Relaxed structures from a DFT study of the hcp Ru(0001) / 7 Cl atoms per nm² / hcp Ru(0001) junction

They can include metastable forms and reference structures, such as a clean host or a free molecule. Learned potentials proposed many of the starting structures, and made any amorphous part.

The stack (Cl4Ru93), relaxed in r2SCAN under constraints:
97
Lattice="8.1127 0 0 -4.0563 7.0258 0 0 0 35" pbc="T T F"
Ru 0 1.561 6.5
Ru 2.704 1.561 6.5
Ru 5.408 1.561 6.5
Ru -1.352 3.903 6.5
Ru 1.352 3.903 6.5
Ru 4.056 3.903 6.5
Ru -2.704 6.245 6.5
Ru 0 6.245 6.5
Ru 2.704 6.245 6.5
Ru 0 0 8.631
Ru 2.704 0 8.631
Ru 5.408 0 8.631
Ru -1.352 2.342 8.631
Ru 1.352 2.342 8.631
Ru 4.056 2.342 8.631
Ru -2.704 4.684 8.631
Ru 0 4.684 8.631
Ru 2.704 4.684 8.631
Ru 0 1.56 10.755
Ru 2.704 1.56 10.756
Ru 5.408 1.561 10.755
Ru -1.352 3.903 10.753
Ru 1.352 3.901 10.755
Ru 4.057 3.901 10.755
Ru -2.703 6.243 10.754
Ru -0.001 6.243 10.754
Ru 2.704 6.244 10.762
Ru 0.014 0.008 12.903
Ru 2.704 0 12.915
Ru 5.394 0.007 12.903
Ru 1.351 2.342 12.914
Ru 4.057 2.342 12.914
Ru -1.352 2.355 12.902
Ru -2.694 4.678 12.903
Ru -0.01 4.677 12.903
Ru 2.704 4.666 12.903
Ru 2.704 6.242 14.885
Ru -0.004 1.575 14.988
Ru 2.704 1.559 15.024
Ru 5.412 1.575 14.988
Ru -1.352 3.901 14.991
Ru 1.337 3.896 14.99
Ru 4.07 3.896 14.99
Ru -2.692 6.235 14.988
Ru -0.013 6.235 14.988
Cl 6.76 0.99 16.953
Cl 1.171 5.361 16.953
Cl 4.237 5.36 16.953
Ru 2.705 0.148 17.223
Ru 1.479 2.267 17.219
Ru 3.929 2.267 17.219
Cl -1.352 3.904 17.497
Ru 1.326 0.77 19.335
Ru 4.082 0.771 19.335
Ru 2.704 3.152 19.332
Ru 6.761 0.778 19.39
Ru 0.015 3.118 19.39
Ru 5.394 3.118 19.39
Ru -1.352 5.484 19.389
Ru 1.356 5.471 19.392
Ru 4.052 5.471 19.392
Ru 2.704 0.016 21.441
Ru 1.364 2.337 21.441
Ru 4.044 2.337 21.441
Ru 5.41 0.001 21.459
Ru 8.111 0.001 21.458
Ru 6.761 2.33 21.456
Ru 0.01 4.693 21.456
Ru 2.704 4.686 21.458
Ru 5.398 4.693 21.456
Ru 1.35 0.783 23.606
Ru 4.058 0.783 23.606
Ru 6.76 0.783 23.604
Ru -0.001 3.126 23.587
Ru 2.704 3.127 23.606
Ru 5.409 3.126 23.587
Ru -1.352 5.466 23.587
Ru 1.352 5.468 23.604
Ru 4.056 5.468 23.604
Ru 0 0.001 25.725
Ru 2.704 0.001 25.725
Ru 5.408 0.001 25.725
Ru -1.352 2.343 25.725
Ru 1.352 2.343 25.725
Ru 4.056 2.343 25.725
Ru -2.704 4.685 25.725
Ru 0 4.685 25.725
Ru 2.704 4.685 25.725
Ru 1.352 0.782 27.856
Ru 4.056 0.782 27.856
Ru 6.76 0.782 27.856
Ru 0 3.124 27.856
Ru 2.704 3.124 27.856
Ru 5.408 3.124 27.856
Ru -1.352 5.466 27.856
Ru 1.352 5.466 27.856
Ru 4.056 5.466 27.856

The stack (Cl4Ru93), relaxed in r2SCAN under constraints:
97
Lattice="8.1127 0 0 -4.0563 7.0258 0 0 0 35" pbc="T T F"
Ru 0 1.561 6.5
Ru 2.704 1.561 6.5
Ru 5.408 1.561 6.5
Ru -1.352 3.903 6.5
Ru 1.352 3.903 6.5
Ru 4.056 3.903 6.5
Ru -2.704 6.245 6.5
Ru 0 6.245 6.5
Ru 2.704 6.245 6.5
Ru 0 0 8.631
Ru 2.704 0 8.631
Ru 5.408 0 8.631
Ru -1.352 2.342 8.631
Ru 1.352 2.342 8.631
Ru 4.056 2.342 8.631
Ru -2.704 4.684 8.631
Ru 0 4.684 8.631
Ru 2.704 4.684 8.631
Ru 0.001 1.559 10.77
Ru 2.703 1.559 10.77
Ru 5.408 1.558 10.751
Ru -1.351 3.902 10.75
Ru 1.352 3.902 10.752
Ru 4.055 3.902 10.75
Ru -2.704 6.245 10.77
Ru 0 6.243 10.752
Ru 2.704 6.243 10.752
Ru 4.068 2.348 12.916
Ru 6.748 2.348 12.916
Ru 1.352 2.355 12.9
Ru 0.001 4.684 12.898
Ru 2.702 4.684 12.898
Ru 5.408 4.669 12.916
Ru -1.342 7.018 12.9
Ru 1.352 7.025 12.899
Ru 4.046 7.018 12.9
Ru 5.408 1.532 15.025
Ru -0.015 1.566 14.966
Ru 2.719 1.566 14.966
Ru -1.327 3.914 15.021
Ru 1.352 3.907 14.967
Ru 4.03 3.914 15.021
Ru -2.705 6.226 14.968
Ru 0.004 6.24 14.964
Ru 2.7 6.24 14.964
Cl 1.352 0.781 16.86
Ru 4.184 2.417 17.138
Ru 6.633 2.418 17.138
Ru 5.407 4.536 17.133
Cl 1.352 3.694 17.403
Cl -0.181 6.35 17.404
Cl 2.884 6.35 17.404
Ru 5.408 3.127 19.333
Ru 1.352 0.784 19.366
Ru 4.042 0.79 19.367
Ru 6.775 0.79 19.367
Ru 0.003 3.11 19.368
Ru 2.7 3.11 19.369
Ru -1.365 5.476 19.368
Ru 4.069 5.476 19.368
Ru 1.352 5.469 19.472
Ru -1.351 2.343 21.443
Ru 4.055 2.343 21.443
Ru -2.704 4.685 21.441
Ru 0.01 0.008 21.453
Ru 2.694 0.008 21.453
Ru 5.408 0.02 21.453
Ru 1.352 2.331 21.454
Ru -0.014 4.678 21.454
Ru 2.718 4.678 21.454
Ru 1.352 0.782 23.603
Ru 4.056 0.784 23.602
Ru 6.761 0.784 23.602
Ru -0.001 3.125 23.601
Ru 2.704 3.125 23.601
Ru 5.408 3.125 23.601
Ru -1.354 5.468 23.602
Ru 1.352 5.467 23.594
Ru 4.057 5.468 23.602
Ru 0 0.001 25.725
Ru 2.704 0.001 25.725
Ru 5.408 0.001 25.725
Ru -1.352 2.343 25.725
Ru 1.352 2.343 25.725
Ru 4.056 2.343 25.725
Ru -2.705 4.685 25.725
Ru 0 4.685 25.725
Ru 2.704 4.685 25.725
Ru 1.352 0.782 27.856
Ru 4.056 0.782 27.856
Ru 6.76 0.782 27.856
Ru 0 3.124 27.856
Ru 2.704 3.124 27.856
Ru 5.408 3.124 27.856
Ru -1.352 5.466 27.856
Ru 1.352 5.466 27.856
Ru 4.056 5.466 27.856

The stack (Cl4Ru93), relaxed in r2SCAN under constraints:
97
Lattice="8.1127 0 0 -4.0563 7.0258 0 0 0 35" pbc="T T F"
Ru 0 1.561 6.5
Ru 2.704 1.561 6.5
Ru 5.408 1.561 6.5
Ru -1.352 3.903 6.5
Ru 1.352 3.903 6.5
Ru 4.056 3.903 6.5
Ru -2.704 6.245 6.5
Ru 0 6.245 6.5
Ru 2.704 6.245 6.5
Ru 0 0 8.631
Ru 2.704 0 8.631
Ru 5.408 0 8.631
Ru -1.352 2.342 8.631
Ru 1.352 2.342 8.631
Ru 4.056 2.342 8.631
Ru -2.704 4.684 8.631
Ru 0 4.684 8.631
Ru 2.704 4.684 8.631
Ru 2.703 1.553 10.747
Ru -2.698 6.246 10.747
Ru -0.005 6.249 10.747
Ru 0.003 1.563 10.776
Ru 5.408 1.559 10.777
Ru -1.355 3.904 10.776
Ru 1.348 3.899 10.755
Ru 4.061 3.901 10.755
Ru 2.703 6.25 10.754
Ru 2.704 4.684 12.843
Ru 2.704 0 12.896
Ru -1.353 2.342 12.941
Ru 1.359 2.358 12.909
Ru 4.059 2.354 12.91
Ru 0.009 4.675 12.909
Ru 5.39 4.682 12.909
Ru 1.363 7.011 12.908
Ru 4.044 7.022 12.908
Ru 2.713 1.545 14.934
Ru -0.017 6.244 14.932
Ru -2.698 6.261 14.932
Ru 5.457 1.549 15.017
Ru -0.017 1.607 15.017
Ru -1.385 3.863 15.018
Ru 1.28 3.862 14.999
Ru 4.128 3.861 15.001
Ru 2.705 6.327 15
Cl 2.702 4.684 16.766
Cl -0.117 5.658 17.249
Ru 6.879 0.877 17.308
Cl 3.268 1.758 17.25
Ru 5.436 2.971 17.307
Ru -0.142 3.174 17.307
Cl -3.153 6.637 17.251
Ru 5.426 1.507 19.481
Ru 0.041 1.602 19.481
Ru -1.405 3.913 19.48
Ru 1.34 3.911 19.527
Ru 4.061 3.885 19.529
Ru 2.72 6.256 19.528
Ru 2.704 1.568 19.558
Ru -2.71 6.237 19.56
Ru 0.013 6.24 19.559
Ru 1.351 0.78 21.606
Ru 4.061 0.78 21.606
Ru 6.772 0.784 21.581
Ru -0.006 3.125 21.581
Ru 2.697 3.119 21.597
Ru 5.41 3.109 21.581
Ru -1.35 5.457 21.606
Ru 1.36 5.471 21.596
Ru 4.062 5.454 21.597
Ru 0.004 1.565 23.745
Ru 5.414 1.557 23.745
Ru -1.355 3.901 23.745
Ru 1.354 3.905 23.73
Ru 4.057 3.9 23.731
Ru -2.704 6.243 23.749
Ru 0.004 6.244 23.75
Ru 2.709 6.243 23.73
Ru 2.706 1.562 23.75
Ru 1.354 0.778 25.87
Ru 4.059 0.778 25.87
Ru 6.763 0.778 25.87
Ru 0.002 3.12 25.87
Ru 2.707 3.12 25.87
Ru 5.411 3.12 25.87
Ru -1.35 5.462 25.87
Ru 1.354 5.462 25.87
Ru 4.059 5.462 25.87
Ru 0.002 1.559 28.001
Ru 2.707 1.559 28.001
Ru 5.411 1.559 28.001
Ru -1.35 3.901 28.001
Ru 1.354 3.901 28.001
Ru 4.059 3.901 28.001
Ru -2.702 6.242 28.001
Ru 0.002 6.242 28.001
Ru 2.707 6.242 28.001

The stack (Cl4Ru93), relaxed in r2SCAN under constraints:
97
Lattice="8.1127 0 0 -4.0563 7.0258 0 0 0 35" pbc="T T F"
Ru 0 1.561 6.5
Ru 2.704 1.561 6.5
Ru 5.408 1.561 6.5
Ru -1.352 3.903 6.5
Ru 1.352 3.903 6.5
Ru 4.056 3.903 6.5
Ru -2.704 6.245 6.5
Ru 0 6.245 6.5
Ru 2.704 6.245 6.5
Ru 0 0 8.631
Ru 2.704 0 8.631
Ru 5.408 0 8.631
Ru -1.352 2.342 8.631
Ru 1.352 2.342 8.631
Ru 4.056 2.342 8.631
Ru -2.704 4.684 8.631
Ru 0 4.684 8.631
Ru 2.704 4.684 8.631
Ru -0.003 1.563 10.756
Ru 2.705 1.557 10.751
Ru 5.407 1.555 10.756
Ru -1.355 3.902 10.771
Ru 1.35 3.902 10.751
Ru 4.058 3.903 10.752
Ru -2.702 6.246 10.77
Ru 0.001 6.24 10.771
Ru 2.709 6.244 10.756
Ru 0 0.01 12.92
Ru 2.714 0 12.905
Ru 1.349 2.34 12.895
Ru 4.06 2.34 12.895
Ru 6.751 2.336 12.92
Ru -2.708 4.691 12.904
Ru -0.006 4.675 12.905
Ru 2.704 4.689 12.895
Ru 1.361 7.02 12.92
Ru 2.707 1.551 14.943
Ru 1.342 3.905 14.942
Ru 4.064 3.908 14.942
Ru 5.37 1.517 15.02
Ru -0.015 1.612 15.02
Ru -1.365 3.889 14.973
Ru 0.015 6.235 14.974
Ru 2.76 6.232 15.021
Ru -2.706 6.26 14.973
Ru -0.026 0.15 17.195
Ru 6.644 2.244 17.194
Ru 1.496 6.973 17.194
Cl 2.141 1.365 17.251
Cl 4.507 3.51 17.251
Cl 1.47 4.489 17.252
Cl -1.35 5.464 17.735
Ru 5.426 1.515 19.484
Ru -0.048 1.573 19.484
Ru -1.352 3.821 19.501
Ru -2.775 6.287 19.5
Ru 0.074 6.285 19.502
Ru 2.739 6.285 19.484
Ru 2.697 1.576 19.568
Ru 1.371 3.904 19.569
Ru 4.051 3.887 19.57
Ru 1.351 0.768 21.591
Ru 4.051 0.764 21.592
Ru 6.762 0.78 21.56
Ru -0.01 3.137 21.593
Ru 2.706 3.122 21.605
Ru 5.423 3.125 21.593
Ru 1.344 5.473 21.592
Ru 4.076 5.466 21.592
Ru -1.351 5.464 21.658
Ru 0.002 1.563 23.724
Ru 5.407 1.559 23.725
Ru -1.35 3.898 23.747
Ru -2.708 6.247 23.746
Ru 0.005 6.248 23.746
Ru 2.708 6.243 23.725
Ru 2.707 1.568 23.754
Ru 1.358 3.899 23.754
Ru 4.052 3.902 23.754
Ru 1.354 0.78 25.87
Ru 4.058 0.78 25.87
Ru 6.762 0.78 25.87
Ru 0.001 3.122 25.87
Ru 2.706 3.122 25.87
Ru 5.41 3.122 25.87
Ru -1.351 5.464 25.87
Ru 1.354 5.464 25.87
Ru 4.058 5.464 25.87
Ru 0.001 1.56 28.001
Ru 2.706 1.56 28.001
Ru 5.41 1.56 28.001
Ru -1.351 3.902 28.001
Ru 1.354 3.902 28.001
Ru 4.058 3.902 28.001
Ru -2.703 6.244 28.001
Ru 0.001 6.244 28.001
Ru 2.706 6.244 28.001

The stack (Cl4Ru94), relaxed in r2SCAN under constraints:
98
Lattice="8.1127 0 0 -4.0563 7.0258 0 0 0 35" pbc="T T F"
Ru 0 1.561 6.5
Ru 2.704 1.561 6.5
Ru 5.408 1.561 6.5
Ru -1.352 3.903 6.5
Ru 1.352 3.903 6.5
Ru 4.056 3.903 6.5
Ru -2.704 6.245 6.5
Ru 0 6.245 6.5
Ru 2.704 6.245 6.5
Ru 0 0 8.631
Ru 2.704 0 8.631
Ru 5.408 0 8.631
Ru -1.352 2.342 8.631
Ru 1.352 2.342 8.631
Ru 4.056 2.342 8.631
Ru -2.704 4.684 8.631
Ru 0 4.684 8.631
Ru 2.704 4.684 8.631
Ru 1.35 3.903 10.749
Ru 2.702 6.245 10.749
Ru 0 1.56 10.77
Ru 2.703 1.562 10.763
Ru 5.407 1.561 10.754
Ru -1.353 3.903 10.754
Ru 4.055 3.903 10.751
Ru -2.707 6.245 10.764
Ru -0.003 6.246 10.752
Ru 4.062 2.346 12.927
Ru 6.75 2.347 12.902
Ru 1.356 2.354 12.908
Ru -0.002 4.692 12.902
Ru 2.706 4.682 12.891
Ru 5.408 4.676 12.927
Ru -1.345 7.021 12.899
Ru 1.343 7.025 12.903
Ru 4.049 7.015 12.908
Ru -0.017 1.569 14.939
Ru 2.712 1.555 14.981
Ru 5.381 1.552 15
Ru -1.357 3.928 14.998
Ru 1.344 3.919 14.963
Ru 4.044 3.908 15.045
Ru -2.696 6.238 14.983
Ru -0.005 6.246 14.977
Ru 2.687 6.242 14.962
Cl 1.497 0.698 16.929
Ru 4.131 2.419 17.239
Ru 6.631 2.417 17.152
Cl 0.698 3.502 17.236
Ru 5.381 4.578 17.233
Cl 2.726 7.011 17.237
Ru 2.88 4.58 17.32
Cl -0.102 6.304 17.542
Ru 5.467 3.09 19.427
Ru 1.403 0.753 19.495
Ru 4.094 0.76 19.49
Ru 6.824 0.757 19.511
Ru 0.054 3.08 19.509
Ru 2.755 3.07 19.474
Ru -1.314 5.443 19.491
Ru 1.416 5.429 19.534
Ru 4.13 5.446 19.472
Ru 4.103 2.322 21.546
Ru -2.664 4.652 21.545
Ru -1.308 2.316 21.581
Ru 1.401 2.306 21.571
Ru 0.042 4.645 21.564
Ru 2.761 4.651 21.57
Ru -4.001 6.999 21.569
Ru -1.313 7.003 21.574
Ru 1.406 7.009 21.564
Ru 1.401 0.752 23.72
Ru 4.105 0.754 23.708
Ru 6.809 0.753 23.723
Ru 0.048 3.095 23.723
Ru 2.751 3.095 23.718
Ru 5.456 3.095 23.722
Ru -1.304 5.436 23.709
Ru 1.398 5.438 23.702
Ru 4.104 5.437 23.718
Ru -1.306 2.314 25.841
Ru 1.398 2.314 25.841
Ru 4.103 2.314 25.841
Ru -2.658 4.656 25.841
Ru 0.046 4.656 25.841
Ru 2.75 4.656 25.841
Ru -4.01 6.998 25.841
Ru -1.306 6.998 25.841
Ru 1.398 6.998 25.841
Ru 1.398 0.753 27.972
Ru 4.103 0.753 27.972
Ru 6.807 0.753 27.972
Ru 0.046 3.095 27.972
Ru 2.75 3.095 27.972
Ru 5.455 3.095 27.972
Ru -1.306 5.437 27.972
Ru 1.398 5.437 27.972
Ru 4.103 5.437 27.972

The stack (Cl4Ru93), relaxed in r2SCAN under constraints:
97
Lattice="8.1127 0 0 -4.0563 7.0258 0 0 0 35" pbc="T T F"
Ru 0 1.561 6.5
Ru 2.704 1.561 6.5
Ru 5.408 1.561 6.5
Ru -1.352 3.903 6.5
Ru 1.352 3.903 6.5
Ru 4.056 3.903 6.5
Ru -2.704 6.245 6.5
Ru 0 6.245 6.5
Ru 2.704 6.245 6.5
Ru 0 0 8.631
Ru 2.704 0 8.631
Ru 5.408 0 8.631
Ru -1.352 2.342 8.631
Ru 1.352 2.342 8.631
Ru 4.056 2.342 8.631
Ru -2.704 4.684 8.631
Ru 0 4.684 8.631
Ru 2.704 4.684 8.631
Ru -1.358 3.899 10.75
Ru 1.358 3.899 10.75
Ru -2.713 6.249 10.749
Ru 2.713 6.249 10.749
Ru 0 6.25 10.749
Ru 0 1.55 10.75
Ru 2.701 1.559 10.777
Ru 5.412 1.559 10.777
Ru 4.056 3.906 10.777
Ru 0 4.684 12.824
Ru 0 0 12.914
Ru 4.056 2.342 12.92
Ru -1.348 2.35 12.905
Ru 1.347 2.35 12.905
Ru -2.693 4.682 12.905
Ru 2.693 4.682 12.905
Ru -1.346 7.017 12.905
Ru 1.345 7.017 12.904
Ru 0 1.55 14.963
Ru 2.711 1.564 15.03
Ru 5.401 1.563 15.03
Ru -1.404 3.872 14.976
Ru 1.404 3.872 14.976
Ru 4.056 3.893 15.031
Ru -2.711 6.248 14.96
Ru 2.71 6.248 14.96
Ru 0 6.303 14.978
Cl 0 4.682 16.81
Ru 4.054 0.925 17.192
Ru 5.284 3.046 17.192
Ru 2.831 3.05 17.192
Cl 0 1.773 17.405
Cl -2.519 6.136 17.404
Cl 2.519 6.135 17.403
Ru 4.056 2.339 19.375
Ru -1.348 2.354 19.385
Ru 1.348 2.354 19.385
Ru -2.691 4.676 19.384
Ru 0 4.682 19.38
Ru 2.691 4.676 19.384
Ru -1.34 7.015 19.385
Ru 1.34 7.015 19.385
Ru 4.056 7.022 19.49
Ru 1.363 0.786 21.471
Ru 4.056 0.778 21.46
Ru 6.749 0.786 21.471
Ru 0 3.137 21.473
Ru 2.701 3.123 21.461
Ru 5.412 3.123 21.461
Ru 4.056 5.449 21.471
Ru -1.339 5.455 21.472
Ru 1.339 5.455 21.471
Ru 1.352 2.34 23.62
Ru 4.056 2.34 23.621
Ru 6.76 2.34 23.62
Ru 0 4.682 23.628
Ru 2.704 4.682 23.621
Ru 5.408 4.682 23.621
Ru -1.352 7.023 23.621
Ru 1.351 7.023 23.621
Ru 4.056 7.024 23.613
Ru 1.352 0.78 25.745
Ru 4.056 0.78 25.745
Ru 6.76 0.78 25.745
Ru 0 3.122 25.745
Ru 2.704 3.122 25.745
Ru 5.408 3.122 25.745
Ru -1.352 5.464 25.745
Ru 1.352 5.464 25.745
Ru 4.056 5.464 25.745
Ru -1.352 2.341 27.876
Ru 1.352 2.341 27.876
Ru 4.056 2.341 27.876
Ru -2.704 4.683 27.876
Ru 0 4.683 27.876
Ru 2.704 4.683 27.876
Ru -4.057 7.025 27.876
Ru -1.352 7.025 27.876
Ru 1.352 7.025 27.876

The stack (Cl4Ru94), relaxed in r2SCAN under constraints:
98
Lattice="8.1127 0 0 -4.0563 7.0258 0 0 0 35" pbc="T T F"
Ru 0 1.561 6.5
Ru 2.704 1.561 6.5
Ru 5.408 1.561 6.5
Ru -1.352 3.903 6.5
Ru 1.352 3.903 6.5
Ru 4.056 3.903 6.5
Ru -2.704 6.245 6.5
Ru 0 6.245 6.5
Ru 2.704 6.245 6.5
Ru 0 0 8.631
Ru 2.704 0 8.631
Ru 5.408 0 8.631
Ru -1.352 2.342 8.631
Ru 1.352 2.342 8.631
Ru 4.056 2.342 8.631
Ru -2.704 4.684 8.631
Ru 0 4.684 8.631
Ru 2.704 4.684 8.631
Ru 1.35 3.9 10.748
Ru -2.698 6.245 10.742
Ru 2.703 6.246 10.749
Ru 0.001 1.557 10.764
Ru 2.707 1.551 10.753
Ru 5.402 1.561 10.785
Ru -1.358 3.905 10.768
Ru 4.06 3.901 10.752
Ru -0.01 6.25 10.752
Ru 2.702 4.68 12.841
Ru 2.71 0.002 12.917
Ru -1.346 2.345 12.904
Ru 1.356 2.351 12.89
Ru 4.055 2.355 12.938
Ru 0.008 4.674 12.89
Ru 5.395 4.673 12.911
Ru 1.358 7.018 12.912
Ru 4.045 7.018 12.893
Ru -2.714 6.25 14.929
Ru 2.722 1.534 14.998
Ru -0.044 1.571 14.977
Ru -1.374 3.839 15.001
Ru 1.259 3.854 14.968
Ru 4.122 3.875 15.03
Ru -0.023 6.265 14.982
Ru 2.701 6.315 14.976
Ru 5.401 1.559 15.066
Cl 2.651 4.714 16.708
Ru 4.351 0.793 17.338
Ru 6.89 0.815 17.323
Cl 2.146 1.961 17.288
Ru 5.534 3.043 17.318
Ru -0.039 3.063 17.307
Cl -0.357 5.495 17.252
Cl -3.258 6.448 17.285
Ru 0.096 1.529 19.55
Ru 2.802 1.535 19.517
Ru 5.521 1.521 19.492
Ru -1.288 3.864 19.537
Ru 4.157 3.867 19.539
Ru 0.103 6.196 19.524
Ru 1.423 3.863 19.564
Ru -2.641 6.189 19.588
Ru 2.8 6.191 19.558
Ru 1.462 0.738 21.624
Ru 4.158 0.738 21.624
Ru 6.859 0.733 21.613
Ru 0.091 3.079 21.627
Ru 2.805 3.073 21.611
Ru 5.496 3.078 21.606
Ru -1.255 5.424 21.624
Ru 1.444 5.43 21.602
Ru 4.15 5.415 21.636
Ru 1.449 3.862 23.749
Ru 0.097 1.518 23.765
Ru 2.801 1.521 23.772
Ru 5.505 1.516 23.769
Ru -1.258 3.86 23.766
Ru 4.148 3.857 23.763
Ru -2.61 6.201 23.78
Ru 0.097 6.199 23.776
Ru 2.796 6.198 23.766
Ru 1.449 0.735 25.893
Ru 4.153 0.735 25.893
Ru 6.857 0.735 25.893
Ru 0.097 3.077 25.893
Ru 2.801 3.077 25.893
Ru 5.505 3.077 25.893
Ru -1.255 5.419 25.893
Ru 1.449 5.419 25.893
Ru 4.153 5.419 25.893
Ru 0.097 1.516 28.024
Ru 2.801 1.516 28.024
Ru 5.505 1.516 28.024
Ru -1.255 3.858 28.024
Ru 1.449 3.858 28.024
Ru 4.153 3.858 28.024
Ru -2.607 6.2 28.024
Ru 0.097 6.2 28.024
Ru 2.801 6.2 28.024

The stack (Cl4Ru95), relaxed in r2SCAN under constraints:
99
Lattice="8.1127 0 0 -4.0563 7.0258 0 0 0 35" pbc="T T F"
Ru 0 1.561 6.5
Ru 2.704 1.561 6.5
Ru 5.408 1.561 6.5
Ru -1.352 3.903 6.5
Ru 1.352 3.903 6.5
Ru 4.056 3.903 6.5
Ru -2.704 6.245 6.5
Ru 0 6.245 6.5
Ru 2.704 6.245 6.5
Ru 0 0 8.631
Ru 2.704 0 8.631
Ru 5.408 0 8.631
Ru -1.352 2.342 8.631
Ru 1.352 2.342 8.631
Ru 4.056 2.342 8.631
Ru -2.704 4.684 8.631
Ru 0 4.684 8.631
Ru 2.704 4.684 8.631
Ru -0.007 1.553 10.759
Ru 2.7 1.559 10.76
Ru 5.408 1.558 10.758
Ru -1.361 3.898 10.75
Ru 1.35 3.9 10.762
Ru 4.054 3.903 10.758
Ru -2.715 6.243 10.757
Ru -0.003 6.244 10.762
Ru 2.704 6.244 10.757
Ru 0.005 0.003 12.933
Ru 5.415 0.002 12.9
Ru 1.341 2.326 12.9
Ru 4.057 2.342 12.894
Ru 6.763 2.334 12.909
Ru -0.021 4.671 12.883
Ru 2.708 4.688 12.901
Ru 5.403 4.69 12.91
Ru -1.372 7.024 12.897
Ru 1.36 3.88 14.933
Ru -0.013 6.263 14.931
Ru 5.401 1.547 14.954
Ru 2.698 1.556 14.959
Ru -1.417 3.863 15.012
Ru 4.041 3.902 14.954
Ru 2.68 6.23 14.963
Ru 0.004 1.56 15.101
Ru -2.703 6.248 15.098
Cl -0.101 4.649 16.758
Ru 2.731 0.106 17.257
Cl 4.869 1.234 17.276
Ru 1.456 2.312 17.261
Cl 3.516 3.596 17.277
Ru 0.244 0.138 17.409
Cl 2.32 6.019 17.373
Ru -1.083 2.427 17.462
Ru -2.483 4.864 17.456
Ru 1.608 0.924 19.543
Ru 4.322 0.922 19.626
Ru 0.273 3.273 19.587
Ru 2.962 3.276 19.627
Ru 5.695 3.284 19.628
Ru -1.083 5.619 19.59
Ru 7.014 0.94 19.65
Ru 1.623 5.616 19.665
Ru 4.325 5.6 19.65
Ru 0.267 0.149 21.698
Ru 2.962 0.143 21.692
Ru 5.658 0.145 21.713
Ru -1.078 2.492 21.703
Ru 1.609 2.483 21.691
Ru 4.312 2.484 21.687
Ru -2.432 4.839 21.702
Ru 0.256 4.825 21.693
Ru 2.96 4.82 21.713
Ru 4.313 0.929 23.843
Ru 7.02 0.926 23.847
Ru 2.965 3.264 23.844
Ru 5.668 3.267 23.83
Ru 4.316 5.609 23.847
Ru 1.612 0.926 23.852
Ru 0.262 3.268 23.857
Ru -1.091 5.61 23.857
Ru 1.611 5.609 23.851
Ru 0.258 0.143 25.974
Ru 2.962 0.143 25.974
Ru 5.666 0.143 25.974
Ru -1.094 2.485 25.974
Ru 1.61 2.485 25.974
Ru 4.314 2.485 25.974
Ru -2.446 4.827 25.974
Ru 0.258 4.827 25.974
Ru 2.962 4.827 25.974
Ru 1.61 0.923 28.105
Ru 4.314 0.923 28.105
Ru 7.018 0.923 28.105
Ru 0.258 3.265 28.105
Ru 2.962 3.265 28.105
Ru 5.666 3.265 28.105
Ru -1.094 5.607 28.105
Ru 1.61 5.607 28.105
Ru 4.314 5.607 28.105

The stack (Cl4Ru93), relaxed in r2SCAN under constraints:
97
Lattice="8.1127 0 0 -4.0563 7.0258 0 0 0 35" pbc="T T F"
Ru 0 1.561 6.5
Ru 2.704 1.561 6.5
Ru 5.408 1.561 6.5
Ru -1.352 3.903 6.5
Ru 1.352 3.903 6.5
Ru 4.056 3.903 6.5
Ru -2.704 6.245 6.5
Ru 0 6.245 6.5
Ru 2.704 6.245 6.5
Ru 0 0 8.631
Ru 2.704 0 8.631
Ru 5.408 0 8.631
Ru -1.352 2.342 8.631
Ru 1.352 2.342 8.631
Ru 4.056 2.342 8.631
Ru -2.704 4.684 8.631
Ru 0 4.684 8.631
Ru 2.704 4.684 8.631
Ru 2.698 1.556 10.75
Ru 5.414 1.556 10.75
Ru -1.343 3.907 10.75
Ru 1.343 3.907 10.75
Ru 4.056 3.909 10.748
Ru 0 1.564 10.776
Ru -2.701 6.243 10.777
Ru 0 6.233 10.751
Ru 2.701 6.243 10.777
Ru 4.056 2.342 12.821
Ru 2.71 0.007 12.904
Ru 5.402 0.007 12.904
Ru 1.363 2.342 12.902
Ru 6.749 2.342 12.902
Ru 0 4.683 12.922
Ru 2.71 4.674 12.903
Ru 5.403 4.674 12.903
Ru -4.057 7.025 12.915
Ru 2.651 1.53 14.972
Ru 5.461 1.53 14.972
Ru 0 1.553 15.03
Ru -1.349 3.904 14.97
Ru 1.348 3.904 14.97
Ru 4.056 3.961 14.974
Ru -2.708 6.246 15.032
Ru 0 6.236 14.973
Ru 2.708 6.246 15.031
Cl 4.056 2.34 16.81
Ru 1.225 0.707 17.166
Ru 6.887 0.707 17.166
Ru 4.056 5.609 17.168
Cl -1.539 3.792 17.436
Cl 1.539 3.792 17.437
Cl 0 6.459 17.438
Ru 0.001 0 19.369
Ru 2.686 0.022 19.405
Ru 5.427 0.022 19.405
Ru 1.363 2.314 19.405
Ru 4.057 2.341 19.441
Ru 6.751 2.314 19.405
Ru 2.735 4.688 19.406
Ru 5.38 4.688 19.406
Ru 0.001 4.682 19.511
Ru 0.001 1.563 21.489
Ru 2.697 1.555 21.477
Ru 5.417 1.555 21.477
Ru -1.343 3.906 21.544
Ru 1.344 3.906 21.544
Ru 4.057 3.91 21.477
Ru -2.7 6.242 21.488
Ru 0 6.233 21.543
Ru 2.701 6.242 21.488
Ru 2.704 0.008 23.646
Ru 5.409 0.008 23.646
Ru 1.36 2.335 23.647
Ru 6.753 2.335 23.647
Ru 2.713 4.678 23.646
Ru 5.401 4.678 23.646
Ru 4.057 7.023 23.618
Ru 4.057 2.34 23.657
Ru 0 4.682 23.667
Ru 0 1.559 25.772
Ru 2.705 1.559 25.772
Ru 5.409 1.559 25.772
Ru -1.352 3.901 25.772
Ru 1.353 3.901 25.772
Ru 4.057 3.901 25.772
Ru -2.704 6.243 25.772
Ru 0 6.243 25.772
Ru 2.705 6.243 25.772
Ru 1.353 2.34 27.903
Ru 4.057 2.34 27.903
Ru 6.761 2.34 27.903
Ru 0 4.681 27.903
Ru 2.705 4.681 27.903
Ru 5.409 4.681 27.903
Ru -1.352 7.023 27.903
Ru 1.353 7.023 27.903
Ru 4.057 7.023 27.903
